Relaxed structures from a DFT study of a Si dangling bond (backed by two Si and one O) near the interface of SiO2 on Si(001)

They can include metastable forms and reference structures, such as a clean host or a free molecule. Learned potentials proposed many of the starting structures, and made any amorphous part.

A reaction's end (H6O86Si166, charge +1, net moment 1 μB), relaxed in r2SCAN:
258
Lattice="12.1738 0 0 0 12.1738 0 -0.3008 0.1299 29.8115" pbc="T T T"
O 0.973 8.327 0.001
O 5.978 6.07 0.101
Si 9.366 11.249 0.106
O 3.816 1.387 0.213
Si 2.468 8.95 0.402
Si 2.265 0.924 0.535
O 10.422 10.085 0.474
Si 4.489 5.552 0.633
Si 11.734 7.676 0.627
Si 7.12 10.566 0.623
Si 5.294 1.922 0.694
Si 11.913 3.908 0.727
Si 7.466 6.617 0.665
Si 9.565 3.282 0.887
O 9.886 0.299 1.015
Si 2.327 10.983 1.678
Si 3.524 7.34 1.821
Si 6.119 0.079 1.92
Si 1.119 2.434 1.946
Si 7.208 8.589 1.926
Si 10.912 9.431 1.918
Si 8.419 4.965 2.03
Si 12.107 5.867 1.979
Si 4.825 3.736 2.067
Si 9.666 1.394 2.214
Si 4.178 11.562 3.143
Si 5.33 8.01 3.236
Si 0.518 10.418 3.159
Si 2.922 3.141 3.312
Si 1.769 6.641 3.256
Si 9.043 9.093 3.326
Si 7.808 0.689 3.43
Si 11.586 1.784 3.447
Si 6.647 4.285 3.406
Si 10.251 5.556 3.381
Si 1.127 8.55 4.538
Si 3.549 1.222 4.559
Si 5.995 6.18 4.638
Si 4.755 9.804 4.625
Si 10.878 3.681 4.689
Si 2.367 4.918 4.72
Si 8.444 10.961 4.665
Si -0.046 12.11 4.719
Si 7.207 2.483 4.784
Si 9.654 7.344 4.755
Si 1.782 0.61 6.014
Si 5.334 1.837 6.019
Si 0.522 4.308 6.043
Si 4.204 5.53 6.036
Si 11.524 7.972 6.014
Si 2.932 9.156 5.969
Si 6.596 10.37 6.007
Si 10.263 11.557 6.042
Si 9.066 3.074 6.074
Si 7.802 6.737 6.055
Si 9.669 1.229 7.393
Si 1.143 2.455 7.363
Si 4.779 3.68 7.381
Si 8.43 4.905 7.409
Si -0.073 6.137 7.388
Si 3.567 7.354 7.376
Si 7.205 8.56 7.405
Si 10.88 9.756 7.414
Si 2.359 10.965 7.378
Si 5.985 12.195 7.375
Si 7.822 0.64 8.728
Si 11.493 1.859 8.738
Si 2.955 3.08 8.735
Si 10.27 5.524 8.745
Si 1.753 6.725 8.747
Si 4.173 11.573 8.746
Si 6.603 4.278 8.759
Si 5.388 7.939 8.764
Si 9.043 9.144 8.768
Si 0.531 10.393 8.754
Si -0.075 0.054 10.111
Si 3.556 1.246 10.087
Si 7.23 2.458 10.109
Si 10.897 3.694 10.102
Si 2.373 4.897 10.111
Si 5.989 6.101 10.137
Si 9.636 7.305 10.135
Si 1.124 8.55 10.092
Si 4.785 9.765 10.115
Si 8.434 10.997 10.094
Si 5.383 1.855 11.439
Si 2.949 9.133 11.444
Si 10.256 11.628 11.448
Si 1.74 0.662 11.48
Si 9.058 3.107 11.459
Si 0.565 4.276 11.471
Si 4.171 5.494 11.518
Si 7.819 6.685 11.519
Si 11.48 7.919 11.456
Si 6.613 10.395 11.459
Si 9.681 1.299 12.811
Si -0.032 6.098 12.813
Si 7.186 8.562 12.808
Si 10.838 9.771 12.758
Si 2.336 10.965 12.765
Si 5.976 12.221 12.81
Si 1.186 2.482 12.895
Si 4.804 3.639 12.854
Si 8.438 4.859 12.921
Si 3.535 7.343 12.854
Si 7.806 0.79 14.133
Si 9.032 9.169 14.137
Si 0.508 10.287 14.083
Si 4.137 11.551 14.136
Si 11.478 1.926 14.214
Si 10.355 5.493 14.18
Si 5.372 7.968 14.179
Si 3.047 3.017 14.293
Si 6.573 4.225 14.29
Si 1.745 6.68 14.251
Si 8.172 11.027 15.325
Si -0.011 12.175 15.362
Si 5.967 6.157 15.512
Si 9.709 7.358 15.453
Si 3.618 1.112 15.628
Si 2.507 4.888 15.621
Si 1.054 8.521 15.564
Si 4.731 9.764 15.551
Si 10.924 3.719 15.659
Si 7.15 2.394 15.768
H 9.051 11.68 16.57
Si 7.927 6.576 16.682
Si 1.824 0.123 16.811
Si 2.807 9.347 16.845
Si 6.351 10.921 16.806
Si 8.894 3.549 16.91
Si 0.684 4.336 16.948
Si 11.259 8.4 16.873
Si 5.537 1.061 17.027
Si 4.299 5.573 17.045
Si 10.609 11.509 16.97
O 8.278 5.051 17.161
O 10.694 9.92 17.174
O 2.305 10.823 17.338
O 0.394 5.802 17.599
H 4.791 4.347 17.744
O 7.846 7.618 17.932
O 1.254 0.793 18.181
O 1.036 3.376 18.221
O 3.048 8.422 18.185
O 6.913 10.159 18.157
O 9.253 3.092 18.441
O 11.342 7.854 18.407
Si 4.135 7.307 18.679
Si 7.028 8.679 18.829
Si 11.713 6.349 18.86
O 10.375 5.469 18.989
O 5.525 8.102 18.955
Si 1.581 2.107 19.061
Si 4.604 1.352 19.229
O 3.193 2.193 19.239
Si 9.68 4.149 19.612
O 4.325 12.019 19.803
O 5.619 2.145 20.206
O 0.433 6.334 20.18
O 3.719 6.725 20.154
O 7.827 8.829 20.216
O 8.401 4.637 20.437
O 0.788 1.967 20.46
O 10.782 3.428 20.507
H 2.134 11.013 20.594
O 6.072 5.727 20.796
O 10.589 0.879 21.13
O 8.002 1.479 21.07
H 2.424 7.964 21.126
O 8.721 11.153 21.12
Si 3.464 11.392 21.062
Si 11.54 2.199 21.202
Si 4.713 6.36 21.41
Si 6.557 2.036 21.525
Si 7.272 4.932 21.533
Si 8.125 9.71 21.546
Si 9.109 0.449 21.651
Si 0.546 6.942 21.675
O 4.214 10.101 21.68
O 1.714 8.051 21.771
O 6.732 3.525 22.13
O 11.319 7.642 22.052
O 3.356 0.363 22.202
O 5.078 7.71 22.206
O 4.009 5.247 22.337
O 6.726 9.839 22.33
O 9.204 9.037 22.517
O 5.871 1.073 22.64
O 0.792 5.67 22.641
Si 5.241 9.269 22.602
O 11.778 2.647 22.733
O 7.783 5.853 22.761
Si 4.344 1.139 23.215
O 3.911 2.688 23.168
O 9.968 4.572 23.199
Si 10.398 8.236 23.227
O 9.025 0.542 23.263
Si 3.881 4.232 23.595
Si 10.997 3.514 23.861
Si 8.957 5.653 23.862
O 9.744 7.038 24.108
Si 1.08 5.305 24.183
O 11.297 9.149 24.221
O 4.979 9.435 24.197
O 2.456 4.492 24.296
O 11.295 0.239 24.456
Si 9.845 0.936 24.594
O 4.25 0.45 24.682
O -0.095 4.33 24.741
O 5.049 4.51 24.687
O 10.091 2.524 24.756
O 1.146 6.67 25.026
O 1.699 11.996 24.957
O 4.807 7.052 25.127
O 8.382 5.11 25.26
Si 5.435 8.505 25.452
O 7.063 8.491 25.595
Si 0.222 12.16 25.601
Si 11.182 9.38 25.832
Si 3.087 12.276 25.759
O 9.056 0.441 25.888
Si 4.947 5.623 25.863
O 9.587 9.429 26.084
O -0.243 10.754 26.297
Si 1.119 7.378 26.477
O 2.262 8.524 26.501
O 0.314 1.322 26.557
O 11.864 8.136 26.634
Si 8.074 9.262 26.611
O 2.911 1.396 26.727
Si 7.748 5.072 26.74
O 3.312 11.005 26.727
O 3.674 5.258 26.768
O 6.282 5.748 26.753
O 7.452 10.746 26.812
O 4.821 8.972 26.88
O 7.455 3.549 27.178
Si 8.272 12.091 27.178
Si 3.326 9.48 27.253
Si 1.557 1.931 27.45
O 1.748 3.551 27.609
O 1.38 6.209 27.589
O 7.263 1.03 27.753
Si 2.473 5.008 27.809
O 8.737 5.868 27.753
O 8.175 8.467 28.013
Si 7.282 2.512 28.396
O 9.322 11.729 28.354
Si 8.742 7.148 28.782
O 3.024 9.385 28.844
O 1.271 1.214 28.879
H -0.157 4.276 29.131
O 5.892 2.612 29.239
H 6.029 10.48 29.194
O 8.56 2.79 29.343
O 3.156 5.154 29.275
O 10.271 7.418 29.319

A reaction's end (H6O86Si166, charge +1, net moment 1 μB), relaxed in r2SCAN:
258
Lattice="12.1738 0 0 0 12.1738 0 -0.3008 0.1299 29.8115" pbc="T T T"
O 0.972 8.325 0.006
O 5.977 6.069 0.104
Si 9.37 11.251 0.102
O 3.818 1.392 0.22
Si 2.468 8.95 0.393
Si 2.266 0.931 0.53
O 10.422 10.083 0.475
Si 4.486 5.553 0.627
Si 11.73 7.675 0.625
Si 7.123 10.57 0.619
Si 5.299 1.926 0.692
Si 11.911 3.912 0.725
Si 7.467 6.619 0.663
Si 9.561 3.284 0.888
O 9.892 0.299 1.014
Si 2.329 10.985 1.686
Si 3.525 7.342 1.828
Si 6.122 0.079 1.923
Si 7.207 8.593 1.927
Si 10.91 9.432 1.921
Si 1.116 2.44 1.95
Si 8.417 4.966 2.032
Si 12.107 5.868 1.989
Si 4.825 3.74 2.072
Si 9.667 1.392 2.213
Si 4.181 11.562 3.143
Si 5.332 8.011 3.238
Si 0.52 10.415 3.159
Si 2.924 3.14 3.313
Si 1.77 6.642 3.257
Si 9.043 9.091 3.327
Si 7.81 0.687 3.432
Si 11.583 1.784 3.448
Si 6.648 4.285 3.409
Si 10.249 5.553 3.386
Si 1.13 8.551 4.549
Si 3.553 1.22 4.567
Si 5.994 6.179 4.646
Si 4.757 9.805 4.632
Si 10.879 3.679 4.699
Si 2.365 4.915 4.727
Si 8.448 10.961 4.672
Si -0.044 12.11 4.723
Si 7.21 2.48 4.789
Si 9.653 7.343 4.762
Si 1.783 0.609 6.018
Si 5.336 1.837 6.024
Si 4.204 5.528 6.04
Si 11.524 7.972 6.019
Si 2.935 9.159 5.974
Si 6.599 10.37 6.011
Si 10.265 11.558 6.047
Si 9.066 3.073 6.082
Si 0.522 4.307 6.051
Si 7.803 6.736 6.061
Si 9.671 1.23 7.403
Si 1.144 2.453 7.372
Si 4.777 3.676 7.388
Si 8.429 4.904 7.418
Si -0.074 6.138 7.397
Si 3.568 7.354 7.382
Si 7.206 8.561 7.413
Si 10.882 9.757 7.421
Si 2.362 10.967 7.386
Si 5.99 12.197 7.383
Si 7.823 0.64 8.738
Si 11.495 1.859 8.747
Si 2.958 3.077 8.744
Si 6.602 4.273 8.762
Si 10.271 5.522 8.753
Si 1.755 6.727 8.75
Si 5.39 7.938 8.771
Si 9.044 9.147 8.774
Si 0.532 10.396 8.76
Si 4.174 11.576 8.751
Si -0.073 0.054 10.121
Si 3.563 1.246 10.1
Si 7.233 2.46 10.12
Si 10.897 3.693 10.112
Si 2.371 4.898 10.115
Si 5.986 6.093 10.137
Si 9.635 7.307 10.137
Si 1.125 8.549 10.095
Si 4.786 9.767 10.12
Si 8.436 10.999 10.104
Si 2.947 9.138 11.449
Si 1.744 0.662 11.487
Si 5.392 1.848 11.453
Si 9.063 3.104 11.471
Si 0.568 4.277 11.477
Si 4.171 5.493 11.524
Si 7.816 6.68 11.514
Si 11.479 7.927 11.46
Si 6.609 10.399 11.467
Si 10.257 11.63 11.46
Si 9.68 1.299 12.828
Si -0.034 6.103 12.812
Si 7.185 8.55 12.791
Si 10.832 9.769 12.767
Si 2.333 10.963 12.774
Si 5.996 12.226 12.835
Si 1.187 2.484 12.899
Si 4.806 3.639 12.857
Si 8.444 4.865 12.923
Si 3.532 7.345 12.856
Si 8.989 9.202 14.126
Si 0.495 10.327 14.098
Si 4.138 11.554 14.14
Si 7.828 0.751 14.168
Si 11.495 1.906 14.217
Si 10.358 5.511 14.195
Si 5.373 7.979 14.177
Si 3.051 3.011 14.296
Si 6.581 4.226 14.288
Si 1.737 6.694 14.259
Si 9.721 7.404 15.435
Si 8.366 11.067 15.442
Si -0.103 12.157 15.425
Si 5.975 6.163 15.498
Si 3.592 1.102 15.639
Si 10.926 3.714 15.646
Si 2.508 4.891 15.611
Si 1.048 8.545 15.56
Si 4.773 9.785 15.557
Si 7.15 2.393 15.759
Si 7.945 6.595 16.666
Si 10.276 11.445 16.732
Si 1.771 0.108 16.818
Si 2.826 9.354 16.833
Si 6.439 10.931 16.792
Si 8.892 3.554 16.901
Si 0.685 4.328 16.942
Si 11.247 8.466 16.903
Si 5.538 1.052 17.013
Si 4.309 5.572 17.032
O 8.294 5.067 17.134
O 10.734 9.964 17.26
O 2.317 10.823 17.329
O 0.403 5.791 17.599
H 4.798 4.344 17.727
H 10.03 0.158 17.9
O 7.848 7.63 17.919
O 1.256 0.773 18.21
O 1.04 3.359 18.206
O 3.064 8.42 18.17
O 6.891 10.164 18.183
O 9.235 3.104 18.437
O 11.343 7.846 18.407
Si 4.142 7.302 18.669
Si 7.029 8.681 18.829
Si 11.715 6.345 18.851
O 10.377 5.466 18.985
O 5.535 8.082 18.964
Si 1.583 2.099 19.061
Si 4.607 1.351 19.217
O 3.196 2.194 19.239
Si 9.675 4.151 19.608
O 4.329 12.022 19.804
O 3.714 6.719 20.144
O 5.621 2.145 20.199
O 0.43 6.329 20.178
O 7.833 8.815 20.218
O 8.401 4.646 20.439
O 0.792 1.983 20.466
O 10.771 3.422 20.506
H 2.135 11.008 20.584
O 6.066 5.723 20.797
O 10.592 0.876 21.137
O 8.003 1.48 21.069
H 2.415 7.967 21.111
O 8.715 11.151 21.121
Si 3.463 11.391 21.053
Si 11.539 2.199 21.197
Si 4.704 6.357 21.402
Si 6.556 2.035 21.517
Si 7.268 4.931 21.531
Si 8.124 9.705 21.541
Si 9.109 0.447 21.645
Si 0.545 6.936 21.67
O 4.211 10.098 21.677
O 1.724 8.032 21.778
O 6.732 3.523 22.129
O 11.323 7.644 22.053
O 3.351 0.355 22.203
O 5.068 7.703 22.205
O 4 5.244 22.332
O 6.725 9.828 22.328
O 9.204 9.041 22.521
O 5.868 1.075 22.636
O 0.781 5.665 22.642
Si 5.237 9.264 22.593
O 11.775 2.648 22.732
O 7.776 5.851 22.764
Si 4.341 1.136 23.207
O 3.902 2.685 23.169
O 9.966 4.574 23.198
Si 10.398 8.237 23.223
O 9.02 0.539 23.261
Si 3.874 4.229 23.588
Si 10.994 3.513 23.858
Si 8.955 5.655 23.857
O 9.742 7.04 24.107
Si 1.074 5.3 24.18
O 11.296 9.147 24.224
O 4.978 9.432 24.192
O 2.454 4.493 24.299
O 11.289 0.237 24.459
Si 9.839 0.937 24.587
O 4.248 0.451 24.68
O -0.098 4.325 24.744
O 5.043 4.508 24.683
O 10.087 2.524 24.755
O 1.141 6.665 25.028
O 1.695 11.998 24.957
O 4.804 7.051 25.13
O 8.384 5.113 25.26
Si 5.433 8.506 25.446
O 7.06 8.489 25.598
Si 0.217 12.159 25.6
Si 11.181 9.38 25.832
Si 3.086 12.278 25.753
O 9.05 0.445 25.887
Si 4.945 5.618 25.857
O 9.587 9.43 26.091
O -0.244 10.753 26.3
Si 1.115 7.377 26.474
O 2.259 8.524 26.5
O 0.31 1.32 26.561
O 11.862 8.137 26.639
Si 8.072 9.261 26.609
O 2.909 1.398 26.726
Si 7.747 5.069 26.734
O 3.307 11.01 26.727
O 3.675 5.255 26.771
O 6.278 5.74 26.753
O 7.451 10.745 26.819
O 4.819 8.975 26.876
O 7.46 3.545 27.175
Si 3.324 9.482 27.245
Si 8.273 12.09 27.175
Si 1.555 1.932 27.444
O 1.744 3.552 27.613
O 1.38 6.212 27.593
O 7.264 1.025 27.763
Si 2.471 5.009 27.805
O 8.732 5.863 27.757
O 8.173 8.466 28.015
Si 7.284 2.511 28.393
O 9.327 11.73 28.352
Si 8.739 7.146 28.777
O 3.022 9.385 28.84
O 1.273 1.218 28.879
H -0.154 4.28 29.131
O 5.894 2.616 29.239
H 6.028 10.483 29.193
O 8.559 2.791 29.345
O 3.151 5.155 29.276
O 10.268 7.413 29.321

A reaction's end (H6O86Si166, charge +1, net moment 1 μB), relaxed in r2SCAN:
258
Lattice="12.1738 0 0 0 12.1738 0 -0.3008 0.1299 29.8115" pbc="T T T"
O 0.972 8.325 0
O 5.977 6.069 0.101
Si 9.365 11.25 0.106
O 3.814 1.388 0.212
Si 2.466 8.949 0.401
Si 2.264 0.925 0.535
O 10.42 10.086 0.473
Si 4.488 5.552 0.633
Si 11.732 7.676 0.627
Si 7.119 10.566 0.623
Si 5.293 1.922 0.693
Si 11.912 3.91 0.727
Si 7.466 6.616 0.666
Si 9.564 3.283 0.887
O 9.885 0.3 1.014
Si 2.326 10.983 1.677
Si 3.523 7.34 1.821
Si 6.118 0.079 1.919
Si 1.119 2.435 1.946
Si 7.208 8.589 1.927
Si 10.911 9.431 1.917
Si 8.418 4.965 2.031
Si 12.105 5.868 1.981
Si 4.825 3.737 2.067
Si 9.666 1.394 2.214
Si 4.177 11.561 3.14
Si 5.33 8.01 3.236
Si 0.518 10.419 3.158
Si 2.922 3.142 3.311
Si 1.769 6.641 3.256
Si 9.043 9.093 3.326
Si 7.808 0.689 3.429
Si 11.585 1.785 3.446
Si 6.647 4.285 3.406
Si 10.25 5.556 3.384
Si 1.127 8.551 4.537
Si 3.548 1.221 4.557
Si 5.995 6.18 4.638
Si 4.755 9.805 4.623
Si 10.88 3.681 4.691
Si 2.367 4.919 4.72
Si 8.444 10.962 4.665
Si -0.046 12.111 4.718
Si 7.207 2.482 4.784
Si 9.652 7.345 4.757
Si 1.782 0.61 6.013
Si 5.334 1.835 6.016
Si 0.524 4.308 6.045
Si 4.204 5.531 6.036
Si 11.524 7.973 6.014
Si 2.932 9.159 5.967
Si 6.596 10.37 6.007
Si 10.263 11.558 6.042
Si 9.067 3.074 6.074
Si 7.8 6.738 6.058
Si 9.67 1.23 7.393
Si 1.146 2.455 7.365
Si 4.778 3.677 7.378
Si 8.43 4.904 7.409
Si -0.071 6.139 7.388
Si 3.568 7.358 7.374
Si 7.201 8.563 7.409
Si 10.88 9.757 7.414
Si 2.359 10.967 7.376
Si 5.986 12.195 7.374
Si 7.822 0.639 8.728
Si 11.495 1.86 8.738
Si 2.96 3.077 8.738
Si 10.271 5.524 8.743
Si 1.756 6.731 8.743
Si 4.173 11.574 8.745
Si 6.6 4.273 8.754
Si 5.383 7.944 8.771
Si 9.043 9.145 8.767
Si 0.532 10.395 8.753
Si -0.074 0.055 10.11
Si 3.567 1.244 10.092
Si 7.23 2.458 10.109
Si 10.898 3.695 10.101
Si 2.379 4.904 10.104
Si 5.985 6.094 10.128
Si 9.634 7.304 10.132
Si 1.123 8.552 10.092
Si 4.776 9.773 10.124
Si 8.431 10.997 10.094
Si 10.257 11.629 11.445
Si 1.744 0.664 11.478
Si 5.395 1.847 11.452
Si 9.059 3.107 11.458
Si 0.57 4.289 11.46
Si 4.172 5.496 11.518
Si 7.815 6.673 11.507
Si 11.479 7.92 11.452
Si 2.937 9.142 11.458
Si 6.611 10.396 11.462
Si 9.679 1.298 12.809
Si -0.032 6.103 12.812
Si 7.17 8.542 12.786
Si 10.816 9.764 12.752
Si 2.321 10.978 12.789
Si 5.999 12.219 12.833
Si 1.209 2.5 12.874
Si 4.812 3.642 12.854
Si 8.442 4.859 12.92
Si 3.533 7.345 12.856
Si 8.995 9.157 14.106
Si 0.469 10.278 14.102
Si 4.144 11.552 14.146
Si 7.837 0.773 14.168
Si 11.493 1.957 14.175
Si 10.357 5.498 14.18
Si 5.37 7.967 14.179
Si 3.057 3.024 14.296
Si 6.581 4.225 14.291
Si 1.745 6.683 14.25
Si 0.071 12.236 15.307
Si 9.711 7.375 15.438
Si 8.275 11.021 15.38
Si 5.975 6.157 15.511
Si 3.643 1.121 15.632
Si 2.511 4.894 15.623
Si 1.067 8.521 15.575
Si 4.753 9.768 15.56
Si 10.935 3.723 15.656
Si 7.162 2.397 15.77
H 11.14 0.143 16.526
Si 7.938 6.582 16.675
Si 1.853 0.134 16.821
Si 2.826 9.355 16.847
Si 6.397 10.917 16.795
Si 8.903 3.553 16.907
Si 11.267 8.41 16.866
Si 5.562 1.055 17.032
Si 0.69 4.343 16.952
Si 4.306 5.575 17.043
Si 9.952 11.317 16.993
O 8.297 5.058 17.153
O 10.795 9.961 17.158
O 2.324 10.833 17.34
O 0.389 5.809 17.6
H 4.792 4.348 17.744
O 7.856 7.622 17.929
O 1.236 0.803 18.166
O 1.042 3.386 18.229
O 3.057 8.427 18.187
O 6.92 10.155 18.166
O 9.262 3.096 18.438
O 11.322 7.858 18.399
Si 4.139 7.306 18.679
Si 7.032 8.673 18.833
Si 11.707 6.359 18.86
O 10.373 5.474 18.997
O 5.532 8.094 18.959
Si 1.577 2.107 19.058
Si 4.608 1.344 19.228
O 3.191 2.177 19.23
Si 9.681 4.15 19.614
O 4.331 12.013 19.804
O 5.612 2.145 20.211
O 0.43 6.354 20.177
O 3.718 6.723 20.152
O 7.836 8.82 20.219
O 8.399 4.63 20.436
O 0.787 1.964 20.459
O 10.785 3.429 20.507
H 2.135 11.011 20.585
O 6.07 5.72 20.795
O 10.585 0.879 21.126
O 7.995 1.473 21.068
H 2.423 7.972 21.132
O 8.722 11.149 21.116
Si 3.464 11.387 21.06
Si 11.539 2.197 21.2
Si 4.712 6.356 21.408
Si 6.553 2.034 21.527
Si 7.271 4.928 21.533
Si 8.124 9.707 21.548
Si 9.106 0.446 21.648
Si 0.544 6.947 21.679
O 4.207 10.092 21.679
O 1.723 8.042 21.79
O 6.733 3.522 22.134
O 11.32 7.654 22.054
O 3.354 0.357 22.2
O 5.08 7.704 22.204
O 4.006 5.243 22.333
O 6.721 9.839 22.323
O 9.199 9.04 22.526
O 5.867 1.071 22.643
O 0.777 5.668 22.64
Si 5.238 9.264 22.6
O 11.776 2.643 22.733
O 7.783 5.851 22.759
Si 4.34 1.136 23.215
O 3.904 2.685 23.166
O 9.965 4.569 23.198
Si 10.396 8.239 23.231
O 9.023 0.538 23.26
Si 3.875 4.229 23.592
Si 10.993 3.51 23.861
Si 8.956 5.651 23.861
O 9.745 7.036 24.107
Si 1.072 5.303 24.181
O 11.294 9.151 24.228
O 4.979 9.432 24.195
O 2.45 4.493 24.291
O 11.29 0.235 24.459
Si 9.84 0.932 24.592
O 4.244 0.448 24.683
O -0.099 4.325 24.741
O 5.043 4.507 24.684
O 10.086 2.52 24.754
O 1.137 6.668 25.026
O 1.694 11.994 24.959
O 4.805 7.049 25.125
O 8.38 5.11 25.259
Si 5.433 8.502 25.451
O 7.061 8.489 25.596
Si 0.217 12.159 25.605
Si 11.179 9.381 25.839
Si 3.083 12.274 25.76
O 9.048 0.438 25.886
Si 4.943 5.619 25.86
O 9.584 9.428 26.09
O -0.247 10.754 26.304
Si 1.115 7.376 26.477
O 2.259 8.521 26.499
O 0.31 1.322 26.559
O 11.861 8.136 26.639
Si 8.069 9.261 26.614
O 2.907 1.395 26.728
Si 7.746 5.071 26.739
O 3.31 11.003 26.727
O 3.67 5.256 26.765
O 6.278 5.745 26.752
O 7.447 10.745 26.815
O 4.818 8.969 26.878
O 7.455 3.548 27.177
Si 8.267 12.09 27.179
Si 3.323 9.477 27.252
Si 1.553 1.93 27.451
O 1.746 3.55 27.611
O 1.378 6.208 27.589
O 7.26 1.03 27.755
Si 2.471 5.007 27.809
O 8.734 5.868 27.753
O 8.169 8.466 28.016
Si 7.281 2.512 28.397
O 9.32 11.73 28.354
Si 8.74 7.146 28.782
O 3.021 9.382 28.842
O 1.268 1.213 28.88
H -0.159 4.281 29.132
O 5.89 2.614 29.239
H 6.027 10.478 29.195
O 8.558 2.791 29.343
O 3.156 5.155 29.274
O 10.269 7.417 29.319
